Relaxed surfaces of SrIn2As2 (P63/mmc)

Miller indices refer to the conventional cell with roughly a = 4.3 Å, c = 18.2 Å. A slab's termination, or an adsorbate's site, needn't be the most stable one. Unless it was free, the lattice is the bulk crystal's, which may come from another functional.

A (10-10) slab (8 As, 8 In and 4 Sr atoms), relaxed in r2SCAN+rVV10:
20
Lattice="4.2293 0 0 0 18.1304 0 0 0 23.9463" pbc="T T F"
In 2.115 3.148 8.405
In 2.115 5.917 8.405
As 0 1.669 8.707
As 0 7.396 8.707
Sr 2.115 9.255 10.204
Sr 2.115 17.94 10.204
In 0 3.101 11.304
In 0 5.964 11.304
As 0 11.044 11.485
As 0 16.152 11.485
As 2.115 1.979 12.462
As 2.115 7.086 12.462
In 2.115 12.166 12.642
In 2.115 15.029 12.642
Sr 0 0.19 13.743
Sr 0 8.875 13.743
As 2.115 10.734 15.239
As 2.115 16.462 15.239
In 0 12.213 15.541
In 0 14.982 15.541

A (10-10) slab with C added as an adsorbate (16 As, 1 C, 16 In and 8 Sr atoms), relaxed in r2SCAN+rVV10 with the first 28 atoms held:
41
Lattice="8.4587 0 0 0 18.1304 0 0 0 23.9463" pbc="T T F"
In 2.115 3.148 7.155
In 6.344 3.148 7.155
In 2.115 5.917 7.155
In 6.344 5.917 7.155
As 0 1.669 7.457
As 4.229 1.669 7.457
As 0 7.396 7.457
As 4.229 7.396 7.457
Sr 2.115 9.255 8.954
Sr 6.344 9.255 8.954
Sr 2.115 17.94 8.954
Sr 6.344 17.94 8.954
In 0 3.101 10.054
In 4.229 3.101 10.054
In 0 5.964 10.054
In 4.229 5.964 10.054
As 0 11.044 10.235
As 4.229 11.044 10.235
As 0 16.152 10.235
As 4.229 16.152 10.235
As 2.115 1.979 11.212
As 6.344 1.979 11.212
As 2.115 7.086 11.212
As 6.344 7.086 11.212
In 2.115 12.166 11.392
In 6.344 12.166 11.392
In 2.115 15.029 11.392
In 6.344 15.029 11.392
Sr 4.231 0.164 12.509
Sr 8.457 0.164 12.509
Sr 4.31 8.858 12.494
Sr 8.378 8.858 12.494
As 2.115 10.596 13.786
As 2.115 16.41 13.94
As 6.344 16.403 13.955
As 6.344 10.873 14.06
In 0.005 14.905 14.29
In 4.224 14.905 14.29
In 0.023 12.182 14.997
In 4.206 12.182 14.997
C 2.115 11.518 15.419

A (10-10) slab with C added as an adsorbate (16 As, 1 C, 16 In and 8 Sr atoms), relaxed in r2SCAN+rVV10 with the first 28 atoms held:
41
Lattice="8.4587 0 0 0 18.1304 0 0 0 23.9463" pbc="T T F"
In 2.115 3.148 7.155
In 6.344 3.148 7.155
In 2.115 5.917 7.155
In 6.344 5.917 7.155
As 0 1.669 7.457
As 4.229 1.669 7.457
As 0 7.396 7.457
As 4.229 7.396 7.457
Sr 2.115 9.255 8.954
Sr 6.344 9.255 8.954
Sr 2.115 17.94 8.954
Sr 6.344 17.94 8.954
In 0 3.101 10.054
In 4.229 3.101 10.054
In 0 5.964 10.054
In 4.229 5.964 10.054
As 0 11.044 10.235
As 4.229 11.044 10.235
As 0 16.152 10.235
As 4.229 16.152 10.235
As 2.115 1.979 11.212
As 6.344 1.979 11.212
As 2.115 7.086 11.212
As 6.344 7.086 11.212
In 2.115 12.166 11.392
In 6.344 12.166 11.392
In 2.115 15.029 11.392
In 6.344 15.029 11.392
Sr 0.003 8.855 12.489
Sr 4.226 8.855 12.489
Sr 4.32 0.112 12.683
Sr 8.369 0.113 12.682
C 2.116 1.455 12.917
As 2.115 10.634 13.996
As 6.344 10.648 13.97
As 2.116 16.31 13.995
As 6.345 16.288 14.068
In 0.004 12.089 14.356
In 4.227 12.088 14.357
In 0.023 14.838 14.361
In 4.207 14.838 14.362

A (10-10) slab (16 As, 16 In and 8 Sr atoms), relaxed in r2SCAN+rVV10 with the first 28 atoms held:
40
Lattice="8.4587 0 0 0 18.1304 0 0 0 23.9463" pbc="T T F"
In 2.115 3.148 7.155
In 6.344 3.148 7.155
In 2.115 5.917 7.155
In 6.344 5.917 7.155
As 0 1.669 7.457
As 4.229 1.669 7.457
As 0 7.396 7.457
As 4.229 7.396 7.457
Sr 2.115 9.255 8.954
Sr 6.344 9.255 8.954
Sr 2.115 17.94 8.954
Sr 6.344 17.94 8.954
In 0 3.101 10.054
In 4.229 3.101 10.054
In 0 5.964 10.054
In 4.229 5.964 10.054
As 0 11.044 10.235
As 4.229 11.044 10.235
As 0 16.152 10.235
As 4.229 16.152 10.235
As 2.115 1.979 11.212
As 6.344 1.979 11.212
As 2.115 7.086 11.212
As 6.344 7.086 11.212
In 2.115 12.166 11.392
In 6.344 12.166 11.392
In 2.115 15.029 11.392
In 6.344 15.029 11.392
Sr 0 0.189 12.493
Sr 4.229 0.189 12.493
Sr 0 8.875 12.493
Sr 4.229 8.875 12.493
As 2.115 10.736 13.989
As 6.344 10.737 13.987
As 2.115 16.461 13.99
As 6.344 16.463 13.991
In 0.001 12.214 14.3
In 4.229 12.214 14.3
In 4.23 14.983 14.299
In 8.458 14.983 14.299
